Relaxed surfaces of Mn3Pd5Sn2 (R-3m)

Miller indices refer to the conventional cell with roughly a = 4.5 Å, c = 55.5 Å. A slab's termination, or an adsorbate's site, needn't be the most stable one. Unless it was free, the lattice is the bulk crystal's, which may come from another functional.

A (11-20) slab with O added as an adsorbate (24 Mn, 1 O, 40 Pd and 16 Sn atoms, net moment 71.4 μB), relaxed in RPBE with the first 40 atoms held:
81
Lattice="7.8979 0 0 2.6326 18.6418 0 0 0 21.1198" pbc="T T F"
Sn 5.298 3.685 5.67
Sn 2.652 7.447 5.68
Sn 7.879 11.195 5.68
Sn 5.233 14.956 5.67
Mn 7.917 5.563 5.909
Mn 5.265 9.321 5.902
Mn 2.614 13.079 5.909
Mn 0 0 5.981
Mn 2.651 1.791 5.982
Pd 2.711 4.673 5.996
Pd 5.248 6.474 5.998
Pd 7.941 8.412 5.991
Pd 2.589 10.23 5.991
Pd 5.283 12.168 5.998
Pd 7.82 13.969 5.996
Mn 7.879 16.85 5.982
Pd 5.292 0.924 6.064
Pd 7.874 2.726 6.053
Pd 2.656 15.916 6.053
Pd 5.239 17.717 6.064
Pd 6.549 4.601 8.145
Pd 1.381 6.56 8.123
Pd 3.915 8.369 8.135
Pd 6.616 10.273 8.135
Pd 9.15 12.082 8.123
Pd 3.982 14.04 8.145
Mn 3.949 0 8.188
Pd 1.312 0.925 8.194
Mn 6.594 1.774 8.219
Pd 4.009 2.794 8.168
Sn 1.341 3.741 8.156
Mn 3.97 5.578 8.202
Sn 6.592 7.439 8.156
Mn 1.316 9.321 8.196
Sn 3.938 11.203 8.156
Mn 6.56 13.063 8.202
Sn 9.189 14.901 8.156
Pd 6.521 15.848 8.168
Mn 3.936 16.868 8.219
Pd 9.218 17.717 8.194
Mn 2.667 1.721 10.403
Mn 7.955 5.536 10.412
Mn 5.3 9.266 10.425
Mn 2.644 13.016 10.402
Mn 7.92 16.817 10.427
Pd 5.298 17.675 10.356
Mn 2.659 18.599 10.421
Pd 5.258 0.846 10.467
Pd 7.985 2.748 10.451
Sn 5.322 3.681 10.457
Pd 2.632 4.543 10.469
Pd 5.37 6.5 10.497
Sn 2.682 7.38 10.458
Pd 7.91 8.32 10.477
Pd 2.702 10.207 10.47
Sn 7.926 11.162 10.461
Pd 5.237 12.027 10.489
Pd 7.965 14.032 10.514
Sn 5.283 14.865 10.472
Pd 2.642 15.82 10.477
Pd 1.305 0.928 12.544
Mn 6.603 1.743 12.631
Pd 3.956 2.649 12.556
Pd 6.708 4.615 12.611
Pd 1.348 6.415 12.622
Pd 4.036 8.318 12.632
Pd 6.595 10.144 12.625
Pd 9.302 12.082 12.62
Pd 3.944 13.834 12.601
Pd 6.745 15.689 12.634
Pd 9.279 17.662 12.552
Mn 4.009 5.483 12.705
Mn 1.368 9.247 12.717
Mn 6.643 12.954 12.7
Mn 4.042 16.794 12.685
Mn 6.581 18.526 12.724
Sn 6.651 7.377 12.938
Sn 3.985 11.084 12.934
Sn 9.323 14.885 12.937
Sn 1.394 3.646 12.953
O 5.538 17.29 13.686

A (11-20) slab with CO added as an adsorbate (1 C, 24 Mn, 1 O, 40 Pd and 16 Sn atoms, net moment 70.5 μB), relaxed in RPBE with the first 40 atoms held:
82
Lattice="7.8979 0 0 2.6326 18.6418 0 0 0 21.1198" pbc="T T F"
Sn 5.298 3.685 5.67
Sn 2.652 7.447 5.68
Sn 7.879 11.195 5.68
Sn 5.233 14.956 5.67
Mn 7.917 5.563 5.909
Mn 5.265 9.321 5.902
Mn 2.614 13.079 5.909
Mn 0 0 5.981
Mn 2.651 1.791 5.982
Pd 2.711 4.673 5.996
Pd 5.248 6.474 5.998
Pd 7.941 8.412 5.991
Pd 2.589 10.23 5.991
Pd 5.283 12.168 5.998
Pd 7.82 13.969 5.996
Mn 7.879 16.85 5.982
Pd 5.292 0.924 6.064
Pd 7.874 2.726 6.053
Pd 2.656 15.916 6.053
Pd 5.239 17.717 6.064
Pd 6.549 4.601 8.145
Pd 1.381 6.56 8.123
Pd 3.915 8.369 8.135
Pd 6.616 10.273 8.135
Pd 9.15 12.082 8.123
Pd 3.982 14.04 8.145
Mn 3.949 0 8.188
Pd 1.312 0.925 8.194
Mn 6.594 1.774 8.219
Pd 4.009 2.794 8.168
Sn 1.341 3.741 8.156
Mn 3.97 5.578 8.202
Sn 6.592 7.439 8.156
Mn 1.316 9.321 8.196
Sn 3.938 11.203 8.156
Mn 6.56 13.063 8.202
Sn 9.189 14.901 8.156
Pd 6.521 15.848 8.168
Mn 3.936 16.868 8.219
Pd 9.218 17.717 8.194
Pd 5.279 0.895 10.42
Mn 2.661 1.74 10.396
Mn 7.941 5.566 10.418
Mn 5.269 9.289 10.421
Mn 2.661 13.053 10.45
Pd 2.624 15.815 10.44
Mn 7.907 16.833 10.411
Pd 5.287 17.676 10.422
Mn 2.652 18.621 10.433
Pd 7.98 2.778 10.452
Sn 5.312 3.715 10.463
Pd 2.62 4.568 10.469
Pd 5.351 6.531 10.497
Sn 2.654 7.408 10.457
Pd 7.877 8.364 10.479
Pd 2.656 10.243 10.46
Sn 7.901 11.203 10.495
Pd 5.227 12.043 10.475
Pd 7.958 14.007 10.472
Sn 5.269 14.854 10.46
Pd 1.357 0.916 12.556
Mn 6.615 1.773 12.631
Pd 3.939 2.696 12.558
Pd 6.688 4.65 12.621
Pd 1.324 6.458 12.629
Pd 3.993 8.345 12.628
Pd 6.539 10.184 12.618
Pd 9.296 12.167 12.63
Pd 6.601 15.892 12.583
Mn 3.925 16.867 12.625
Pd 9.195 17.7 12.557
Mn 6.592 18.618 12.627
Mn 3.987 5.523 12.707
Mn 1.33 9.298 12.717
Mn 6.612 13.059 12.751
Pd 4.003 14.022 12.794
Sn 6.621 7.42 12.935
Sn 3.941 11.135 12.885
Sn 9.227 14.937 12.907
Sn 1.372 3.672 12.952
C 5.618 13.878 14.288
O 5.471 14.134 15.428

A (11-20) slab with CO added as an adsorbate (1 C, 24 Mn, 1 O, 40 Pd and 16 Sn atoms, net moment 70.5 μB), relaxed in RPBE with the first 40 atoms held:
82
Lattice="7.8979 0 0 2.6326 18.6418 0 0 0 21.1198" pbc="T T F"
Sn 5.298 3.685 5.67
Sn 2.652 7.447 5.68
Sn 7.879 11.195 5.68
Sn 5.233 14.956 5.67
Mn 7.917 5.563 5.909
Mn 5.265 9.321 5.902
Mn 2.614 13.079 5.909
Mn 0 0 5.981
Mn 2.651 1.791 5.982
Pd 2.711 4.673 5.996
Pd 5.248 6.474 5.998
Pd 7.941 8.412 5.991
Pd 2.589 10.23 5.991
Pd 5.283 12.168 5.998
Pd 7.82 13.969 5.996
Mn 7.879 16.85 5.982
Pd 5.292 0.924 6.064
Pd 7.874 2.726 6.053
Pd 2.656 15.916 6.053
Pd 5.239 17.717 6.064
Pd 6.549 4.601 8.145
Pd 1.381 6.56 8.123
Pd 3.915 8.369 8.135
Pd 6.616 10.273 8.135
Pd 9.15 12.082 8.123
Pd 3.982 14.04 8.145
Mn 3.949 0 8.188
Pd 1.312 0.925 8.194
Mn 6.594 1.774 8.219
Pd 4.009 2.794 8.168
Sn 1.341 3.741 8.156
Mn 3.97 5.578 8.202
Sn 6.592 7.439 8.156
Mn 1.316 9.321 8.196
Sn 3.938 11.203 8.156
Mn 6.56 13.063 8.202
Sn 9.189 14.901 8.156
Pd 6.521 15.848 8.168
Mn 3.936 16.868 8.219
Pd 9.218 17.717 8.194
Mn 7.894 0 10.433
Pd 5.266 0.933 10.394
Mn 2.643 1.763 10.403
Mn 7.93 5.57 10.416
Mn 5.271 9.308 10.426
Mn 2.616 13.062 10.418
Mn 7.904 16.884 10.42
Pd 5.274 17.704 10.417
Pd 7.951 2.773 10.455
Sn 5.306 3.728 10.474
Pd 2.614 4.597 10.463
Pd 5.34 6.543 10.498
Sn 2.652 7.431 10.464
Pd 7.874 8.36 10.478
Pd 2.67 10.265 10.482
Sn 7.891 11.197 10.462
Pd 5.203 12.068 10.497
Pd 7.937 14.037 10.464
Sn 5.245 14.889 10.466
Pd 2.564 15.865 10.474
Pd 1.375 0.885 12.558
Pd 3.921 2.72 12.554
Pd 6.674 4.664 12.625
Pd 1.315 6.46 12.622
Pd 4.005 8.392 12.632
Pd 6.551 10.215 12.63
Pd 9.244 12.146 12.621
Pd 3.892 13.936 12.627
Pd 6.643 15.902 12.558
Mn 3.998 16.798 12.635
Mn 6.606 18.634 12.591
Mn 6.614 1.795 12.653
Mn 3.975 5.547 12.708
Mn 1.327 9.303 12.717
Mn 6.581 13.06 12.703
Pd 9.281 17.707 12.684
Sn 1.346 3.663 12.922
Sn 6.618 7.435 12.936
Sn 3.94 11.168 12.941
Sn 9.206 14.925 12.942
C 6.632 0.534 14.218
O 6.624 0.373 15.386

A (11-20) slab (24 Mn, 40 Pd and 16 Sn atoms, net moment 71.4 μB), relaxed in RPBE with the first 40 atoms held:
80
Lattice="7.8979 0 0 2.6326 18.6418 0 0 0 21.1198" pbc="T T F"
Sn 5.298 3.685 5.67
Sn 2.652 7.447 5.68
Sn 7.879 11.195 5.68
Sn 5.233 14.956 5.67
Mn 7.917 5.563 5.909
Mn 5.265 9.321 5.902
Mn 2.614 13.079 5.909
Mn 0 0 5.981
Mn 2.651 1.791 5.982
Pd 2.711 4.673 5.996
Pd 5.248 6.474 5.998
Pd 7.941 8.412 5.991
Pd 2.589 10.23 5.991
Pd 5.283 12.168 5.998
Pd 7.82 13.969 5.996
Mn 7.879 16.85 5.982
Pd 5.292 0.924 6.064
Pd 7.874 2.726 6.053
Pd 2.656 15.916 6.053
Pd 5.239 17.717 6.064
Pd 6.549 4.601 8.145
Pd 1.381 6.56 8.123
Pd 3.915 8.369 8.135
Pd 6.616 10.273 8.135
Pd 9.15 12.082 8.123
Pd 3.982 14.04 8.145
Mn 3.949 0 8.188
Pd 1.312 0.925 8.194
Mn 6.594 1.774 8.219
Pd 4.009 2.794 8.168
Sn 1.341 3.741 8.156
Mn 3.97 5.578 8.202
Sn 6.592 7.439 8.156
Mn 1.316 9.321 8.196
Sn 3.938 11.203 8.156
Mn 6.56 13.063 8.202
Sn 9.189 14.901 8.156
Pd 6.521 15.848 8.168
Mn 3.936 16.868 8.219
Pd 9.218 17.717 8.194
Pd 5.261 0.919 10.421
Mn 2.644 1.765 10.401
Mn 7.926 5.577 10.417
Mn 5.269 9.316 10.427
Mn 2.611 13.054 10.417
Pd 2.575 15.837 10.45
Mn 7.893 16.866 10.402
Pd 5.275 17.711 10.424
Mn 2.636 18.637 10.432
Pd 7.963 2.792 10.451
Sn 5.295 3.738 10.463
Pd 2.602 4.591 10.472
Pd 5.339 6.557 10.499
Sn 2.65 7.429 10.464
Pd 7.873 8.368 10.48
Pd 2.665 10.262 10.48
Sn 7.888 11.202 10.465
Pd 5.199 12.074 10.499
Pd 7.935 14.039 10.471
Sn 5.242 14.893 10.464
Pd 1.345 0.916 12.559
Mn 6.604 1.784 12.631
Pd 3.93 2.718 12.562
Pd 6.669 4.669 12.622
Pd 1.306 6.467 12.625
Pd 3.997 8.402 12.632
Pd 6.542 10.227 12.632
Pd 9.232 12.162 12.625
Pd 3.869 13.959 12.623
Pd 6.608 15.911 12.563
Mn 3.934 16.844 12.633
Pd 9.195 17.713 12.555
Mn 6.587 18.636 12.637
Mn 3.973 5.555 12.707
Mn 1.32 9.315 12.718
Mn 6.566 13.075 12.707
Sn 1.354 3.678 12.947
Sn 6.61 7.444 12.937
Sn 3.929 11.184 12.937
Sn 9.185 14.951 12.947
